Relaxed structures from a DFT study of COH adsorbed on Ir(211)

They can include metastable forms and reference structures, such as a clean host or a free molecule. Learned potentials proposed many of the starting structures, and made any amorphous part.

A slab (CHIr72O), relaxed in rev-vdW-DF2 with the first 36 atoms held:
75
Lattice="10.5678 0 0 -2.1136 10.3543 0 0 0 25" pbc="T T F"
Ir 9.511 0.863 6
Ir 7.397 2.589 6
Ir 5.284 4.314 6
Ir 3.17 6.04 6
Ir 1.057 7.766 6
Ir -1.057 9.492 6
Ir 3.523 0 6.788
Ir 1.409 1.726 6.788
Ir -0.705 3.451 6.788
Ir 7.75 5.177 6.788
Ir 5.636 6.903 6.788
Ir 3.523 8.629 6.788
Ir 5.988 0.863 7.575
Ir 3.875 2.589 7.575
Ir 1.761 4.314 7.575
Ir -0.352 6.04 7.575
Ir 8.102 7.766 7.575
Ir 5.988 9.492 7.575
Ir 0 0 8.363
Ir 8.454 1.726 8.363
Ir 6.341 3.451 8.363
Ir 4.227 5.177 8.363
Ir 2.114 6.903 8.363
Ir 0 8.629 8.363
Ir 2.466 0.863 9.151
Ir 0.352 2.589 9.151
Ir 8.806 4.314 9.151
Ir 6.693 6.04 9.151
Ir 4.579 7.766 9.151
Ir 2.466 9.492 9.151
Ir 7.045 0 9.938
Ir 4.932 1.726 9.938
Ir 2.818 3.451 9.938
Ir 0.705 5.177 9.938
Ir -1.409 6.903 9.938
Ir 7.045 8.629 9.938
Ir 9.495 0.843 10.72
Ir 7.381 2.569 10.719
Ir 5.272 4.295 10.715
Ir 3.156 6.021 10.718
Ir 1.04 7.749 10.715
Ir -1.073 9.471 10.719
Ir 1.392 1.702 11.458
Ir 9.843 3.43 11.458
Ir 7.732 5.149 11.456
Ir 5.615 6.873 11.462
Ir 3.498 8.602 11.462
Ir 1.386 10.331 11.456
Ir 5.991 0.871 12.26
Ir 3.879 2.6 12.258
Ir 1.764 4.319 12.252
Ir -0.34 6.045 12.262
Ir 8.11 7.769 12.26
Ir 5.993 9.497 12.256
Ir 6.333 3.448 13.139
Ir 4.232 5.177 13.125
Ir 2.112 6.908 13.124
Ir -0.002 8.62 13.138
Ir 0.003 0.002 13.159
Ir 8.455 1.729 13.158
Ir 2.454 0.837 13.774
Ir 0.325 2.555 13.763
Ir 8.785 4.297 13.774
Ir 6.689 6.027 13.782
Ir 4.575 7.761 13.779
Ir 2.454 9.485 13.782
Ir 4.86 1.659 14.503
Ir 9.107 6.821 14.503
Ir 6.992 8.554 14.501
Ir 4.869 10.287 14.501
Ir 2.782 3.398 14.581
Ir 0.664 5.129 14.584
C 2.116 4.746 15.821
O 2.505 5.273 16.956
H 3.348 4.865 17.251

A slab (CHIr72O), relaxed in rev-vdW-DF2 with the first 36 atoms held:
75
Lattice="10.5678 0 0 -2.1136 10.3543 0 0 0 25" pbc="T T F"
Ir 9.511 0.863 6
Ir 7.397 2.589 6
Ir 5.284 4.314 6
Ir 3.17 6.04 6
Ir 1.057 7.766 6
Ir -1.057 9.492 6
Ir 3.523 0 6.788
Ir 1.409 1.726 6.788
Ir -0.705 3.451 6.788
Ir 7.75 5.177 6.788
Ir 5.636 6.903 6.788
Ir 3.523 8.629 6.788
Ir 5.988 0.863 7.575
Ir 3.875 2.589 7.575
Ir 1.761 4.314 7.575
Ir -0.352 6.04 7.575
Ir 8.102 7.766 7.575
Ir 5.988 9.492 7.575
Ir 0 0 8.363
Ir 8.454 1.726 8.363
Ir 6.341 3.451 8.363
Ir 4.227 5.177 8.363
Ir 2.114 6.903 8.363
Ir 0 8.629 8.363
Ir 2.466 0.863 9.151
Ir 0.352 2.589 9.151
Ir 8.806 4.314 9.151
Ir 6.693 6.04 9.151
Ir 4.579 7.766 9.151
Ir 2.466 9.492 9.151
Ir 7.045 0 9.938
Ir 4.932 1.726 9.938
Ir 2.818 3.451 9.938
Ir 0.705 5.177 9.938
Ir -1.409 6.903 9.938
Ir 7.045 8.629 9.938
Ir 9.498 0.844 10.716
Ir 7.382 2.57 10.72
Ir 5.268 4.299 10.715
Ir 3.155 6.02 10.719
Ir 1.041 7.747 10.721
Ir -1.073 9.472 10.719
Ir 1.391 1.698 11.457
Ir 9.842 3.422 11.462
Ir 7.725 5.151 11.462
Ir 5.613 6.88 11.457
Ir 3.506 8.605 11.458
Ir 1.389 10.333 11.458
Ir 5.992 0.866 12.253
Ir 3.886 2.596 12.256
Ir 1.769 4.318 12.261
Ir -0.348 6.045 12.256
Ir 8.103 7.775 12.261
Ir 5.992 9.504 12.259
Ir 8.458 1.725 13.126
Ir 6.339 3.456 13.127
Ir 4.226 5.171 13.14
Ir 8.448 10.352 13.139
Ir 2.116 6.904 13.156
Ir 0.001 8.632 13.157
Ir 2.447 0.847 13.775
Ir 0.348 2.576 13.782
Ir 8.803 4.31 13.78
Ir 6.682 6.033 13.782
Ir 4.568 7.745 13.775
Ir 2.437 9.456 13.763
Ir 2.769 3.369 14.502
Ir 0.651 5.102 14.501
Ir 9.096 6.836 14.501
Ir 6.975 8.563 14.503
Ir 4.886 1.676 14.584
Ir 4.888 10.303 14.586
C 6.277 1.219 15.867
O 6.643 1.615 17.062
H 6.051 2.33 17.381

A slab (CHIr72O), relaxed in rev-vdW-DF2 with the first 36 atoms held:
75
Lattice="10.5678 0 0 -2.1136 10.3543 0 0 0 25" pbc="T T F"
Ir 9.511 0.863 6
Ir 7.397 2.589 6
Ir 5.284 4.314 6
Ir 3.17 6.04 6
Ir 1.057 7.766 6
Ir -1.057 9.492 6
Ir 3.523 0 6.788
Ir 1.409 1.726 6.788
Ir -0.705 3.451 6.788
Ir 7.75 5.177 6.788
Ir 5.636 6.903 6.788
Ir 3.523 8.629 6.788
Ir 5.988 0.863 7.575
Ir 3.875 2.589 7.575
Ir 1.761 4.314 7.575
Ir -0.352 6.04 7.575
Ir 8.102 7.766 7.575
Ir 5.988 9.492 7.575
Ir 0 0 8.363
Ir 8.454 1.726 8.363
Ir 6.341 3.451 8.363
Ir 4.227 5.177 8.363
Ir 2.114 6.903 8.363
Ir 0 8.629 8.363
Ir 2.466 0.863 9.151
Ir 0.352 2.589 9.151
Ir 8.806 4.314 9.151
Ir 6.693 6.04 9.151
Ir 4.579 7.766 9.151
Ir 2.466 9.492 9.151
Ir 7.045 0 9.938
Ir 4.932 1.726 9.938
Ir 2.818 3.451 9.938
Ir 0.705 5.177 9.938
Ir -1.409 6.903 9.938
Ir 7.045 8.629 9.938
Ir 9.5 0.843 10.718
Ir 7.382 2.569 10.72
Ir 5.27 4.298 10.72
Ir 3.153 6.021 10.72
Ir 1.039 7.751 10.719
Ir -1.068 9.478 10.719
Ir 9.841 3.425 11.45
Ir 3.499 8.602 11.449
Ir 1.391 1.703 11.456
Ir 7.731 5.161 11.468
Ir 5.622 6.883 11.465
Ir 1.39 10.332 11.457
Ir -0.364 6.042 12.245
Ir 5.991 9.48 12.244
Ir 5.992 0.869 12.254
Ir 3.877 2.592 12.255
Ir 1.766 4.32 12.255
Ir 8.114 7.779 12.254
Ir 8.453 1.717 13.139
Ir 2.104 6.901 13.139
Ir -0.006 8.63 13.143
Ir -2.11 10.349 13.146
Ir 6.343 3.454 13.157
Ir 4.227 5.181 13.16
Ir 2.459 0.857 13.783
Ir 0.345 2.58 13.78
Ir 8.816 4.255 13.766
Ir 6.64 5.977 13.841
Ir 4.517 7.762 13.767
Ir 2.459 9.484 13.78
Ir 4.875 1.655 14.499
Ir 2.758 3.382 14.499
Ir 0.642 5.114 14.498
Ir 4.881 10.281 14.498
Ir 9.166 6.822 14.564
Ir 6.964 8.625 14.559
C 7.416 6.913 15.527
O 7.156 6.568 16.796
H 6.219 6.764 17.009

A slab (CHIr72O), relaxed in rev-vdW-DF2 with the first 36 atoms held:
75
Lattice="10.5678 0 0 -2.1136 10.3543 0 0 0 25" pbc="T T F"
Ir 9.511 0.863 6
Ir 7.397 2.589 6
Ir 5.284 4.314 6
Ir 3.17 6.04 6
Ir 1.057 7.766 6
Ir -1.057 9.492 6
Ir 3.523 0 6.788
Ir 1.409 1.726 6.788
Ir -0.705 3.451 6.788
Ir 7.75 5.177 6.788
Ir 5.636 6.903 6.788
Ir 3.523 8.629 6.788
Ir 5.988 0.863 7.575
Ir 3.875 2.589 7.575
Ir 1.761 4.314 7.575
Ir -0.352 6.04 7.575
Ir 8.102 7.766 7.575
Ir 5.988 9.492 7.575
Ir 0 0 8.363
Ir 8.454 1.726 8.363
Ir 6.341 3.451 8.363
Ir 4.227 5.177 8.363
Ir 2.114 6.903 8.363
Ir 0 8.629 8.363
Ir 2.466 0.863 9.151
Ir 0.352 2.589 9.151
Ir 8.806 4.314 9.151
Ir 6.693 6.04 9.151
Ir 4.579 7.766 9.151
Ir 2.466 9.492 9.151
Ir 7.045 0 9.938
Ir 4.932 1.726 9.938
Ir 2.818 3.451 9.938
Ir 0.705 5.177 9.938
Ir -1.409 6.903 9.938
Ir 7.045 8.629 9.938
Ir 9.499 0.844 10.715
Ir 7.383 2.57 10.718
Ir 5.268 4.298 10.715
Ir 3.154 6.02 10.719
Ir 1.041 7.746 10.72
Ir -1.073 9.472 10.719
Ir 1.391 1.698 11.456
Ir 9.842 3.422 11.462
Ir 7.725 5.151 11.462
Ir 5.612 6.879 11.456
Ir 3.506 8.605 11.458
Ir 1.389 10.333 11.457
Ir 5.991 0.868 12.251
Ir 3.887 2.594 12.261
Ir 1.769 4.317 12.26
Ir -0.348 6.045 12.256
Ir 8.104 7.774 12.26
Ir 5.992 9.503 12.258
Ir 8.459 1.726 13.125
Ir 6.34 3.456 13.124
Ir 4.225 5.169 13.138
Ir 8.447 10.351 13.139
Ir 2.116 6.905 13.158
Ir 0.001 8.632 13.157
Ir 2.444 0.846 13.775
Ir 0.348 2.575 13.782
Ir 8.802 4.309 13.779
Ir 6.681 6.034 13.782
Ir 4.567 7.74 13.774
Ir 2.438 9.458 13.762
Ir 2.767 3.369 14.503
Ir 0.651 5.102 14.501
Ir 9.096 6.835 14.501
Ir 6.974 8.562 14.502
Ir 4.891 1.676 14.583
Ir 4.895 10.302 14.581
C 6.339 1.29 15.823
O 6.724 1.81 16.963
H 7.569 1.404 17.255

A slab (CHIr72O), relaxed in rev-vdW-DF2 with the first 36 atoms held:
75
Lattice="10.5678 0 0 -2.1136 10.3543 0 0 0 25" pbc="T T F"
Ir 9.511 0.863 6
Ir 7.397 2.589 6
Ir 5.284 4.314 6
Ir 3.17 6.04 6
Ir 1.057 7.766 6
Ir -1.057 9.492 6
Ir 3.523 0 6.788
Ir 1.409 1.726 6.788
Ir -0.705 3.451 6.788
Ir 7.75 5.177 6.788
Ir 5.636 6.903 6.788
Ir 3.523 8.629 6.788
Ir 5.988 0.863 7.575
Ir 3.875 2.589 7.575
Ir 1.761 4.314 7.575
Ir -0.352 6.04 7.575
Ir 8.102 7.766 7.575
Ir 5.988 9.492 7.575
Ir 0 0 8.363
Ir 8.454 1.726 8.363
Ir 6.341 3.451 8.363
Ir 4.227 5.177 8.363
Ir 2.114 6.903 8.363
Ir 0 8.629 8.363
Ir 2.466 0.863 9.151
Ir 0.352 2.589 9.151
Ir 8.806 4.314 9.151
Ir 6.693 6.04 9.151
Ir 4.579 7.766 9.151
Ir 2.466 9.492 9.151
Ir 7.045 0 9.938
Ir 4.932 1.726 9.938
Ir 2.818 3.451 9.938
Ir 0.705 5.177 9.938
Ir -1.409 6.903 9.938
Ir 7.045 8.629 9.938
Ir 9.498 0.846 10.72
Ir 7.381 2.57 10.72
Ir 5.267 4.3 10.718
Ir 3.16 6.026 10.719
Ir 1.046 7.746 10.719
Ir -1.072 9.471 10.72
Ir 7.728 5.15 11.45
Ir 1.388 10.326 11.449
Ir 1.393 1.708 11.466
Ir 9.851 3.43 11.468
Ir 5.617 6.88 11.456
Ir 3.505 8.605 11.457
Ir 3.863 2.59 12.244
Ir -0.348 6.029 12.246
Ir 5.993 0.868 12.255
Ir 1.772 4.329 12.254
Ir 8.107 7.771 12.255
Ir 5.992 9.495 12.256
Ir 6.332 3.448 13.139
Ir 4.221 5.179 13.146
Ir 2.116 6.897 13.143
Ir 0 8.619 13.139
Ir 0.003 0.001 13.16
Ir 8.456 1.728 13.157
Ir 2.475 0.801 13.767
Ir 0.301 2.524 13.84
Ir 8.746 4.312 13.766
Ir 6.686 6.031 13.781
Ir 4.574 7.758 13.783
Ir 2.459 9.483 13.78
Ir 4.87 1.661 14.498
Ir 9.11 6.829 14.498
Ir 6.989 8.556 14.499
Ir 4.873 10.284 14.499
Ir 2.83 3.371 14.56
Ir 0.624 5.167 14.564
C 1.063 3.472 15.528
O 0.77 3.148 16.796
H 1.147 2.269 17.013
